Relaxed point defects in CsMgTaO4 (I-4)

Each is one defect in a periodic cell, named by the atoms that it adds and removes. Nearby atoms may have rearranged, and its site needn't be the most stable one. Unless it was free, the lattice is the bulk crystal's, which may come from another functional.

Al in place of one Mg atom (AlCs8Mg7O32Ta8, charge +1), relaxed in r2SCAN:
56
Lattice="6.0246 6.0246 -8.5152 6.0246 -6.0246 -8.5152 -6.0246 6.0246 -8.5152" pbc="T T T"
Mg 9.032 2.986 -21.248
O 2.645 7.413 -20.331
O 3.45 4.51 -20.197
Ta 3.037 6.007 -19.188
Cs 6.039 3 -19.079
O 1.543 5.649 -18.154
O 4.476 6.441 -18.105
Mg 6.022 0.003 -16.977
O 0.073 1.424 -16.037
O -0.375 4.461 -16.016
O 5.605 4.478 -15.951
O 0.368 7.578 -16.003
O -0.087 10.614 -16.041
O 6.403 1.553 -15.91
Ta -0.035 2.983 -14.976
Cs 2.996 6.008 -14.986
Ta 0.03 9.062 -14.97
Ta 6.042 3.041 -14.868
Cs 3.078 -0.017 -14.775
Cs 8.964 0.019 -14.773
O 1.556 3.245 -14.091
O -1.555 8.799 -14.076
O 7.537 3.452 -13.855
O -1.403 2.795 -13.763
O 1.399 9.256 -13.76
O 4.64 2.642 -13.721
Mg 2.978 3.014 -12.818
Mg -3.007 3.042 -12.731
O 3.38 -1.386 -11.817
O 3.215 4.628 -11.797
O -3.228 7.424 -11.787
O 2.572 1.514 -11.686
O -2.769 4.466 -11.46
O 2.771 7.583 -11.467
Cs 6.04 -2.94 -10.772
Cs 6.005 2.941 -10.771
Ta 2.983 0.019 -10.674
Cs -0.015 3.029 -10.564
Ta 3.032 5.994 -10.582
Ta -3.037 6.055 -10.575
O 1.545 -0.421 -9.591
O 4.472 0.382 -9.636
O 1.556 5.661 -9.536
O -4.597 5.942 -9.517
O 4.594 6.102 -9.526
O -1.56 6.398 -9.535
Mg 6.02 -0.001 -8.567
Mg -0.001 0.001 -8.514
Al 6.019 6.02 -8.522
O 0.417 1.551 -7.441
O -0.38 4.477 -7.395
Cs 3.022 0.016 -6.466
Ta -0.018 2.988 -6.355
O -1.512 2.576 -5.342
O 1.384 3.379 -5.206
Mg 3.04 3.008 -4.295
